Relaxed surfaces of MgBe2P2 (P-3m1)

Miller indices refer to the conventional cell with roughly a = 3.6 Å, c = 6.2 Å. A slab's termination, or an adsorbate's site, needn't be the most stable one. Unless it was free, the lattice is the bulk crystal's, which may come from another functional.

A (01-11) slab (12 Be, 6 Mg and 12 P atoms), relaxed in r2SCAN:
30
Lattice="3.6445 0 0 -1.8222 6.9594 0 0 0 30.0323" pbc="T T F"
Be 1.822 3.944 7.561
P 0 5.006 7.739
Mg 0 0.022 8.098
P 1.822 1.927 8.093
Be 0 2.969 8.84
Be 0 5.334 9.973
P 1.822 6.416 10.621
Mg 1.822 1.445 10.752
P 0 3.38 11.004
Be 1.822 4.438 11.641
Be 1.822 6.806 12.791
P 1.822 0.909 13.413
Mg 0 2.861 13.615
P 1.822 4.822 13.804
Be 0 5.89 14.438
Be 1.822 1.267 15.594
P 0 2.335 16.228
Mg 1.822 4.296 16.418
P 0 6.248 16.619
Be 0 0.351 17.241
Be 0 2.719 18.392
P 1.822 3.777 19.028
Mg 0 5.712 19.28
P 0 0.741 19.411
Be 1.822 1.823 20.06
Be 1.822 4.188 21.193
Mg 0 0.175 21.934
P 0 5.23 21.939
P 1.822 2.151 22.294
Be 0 3.213 22.472
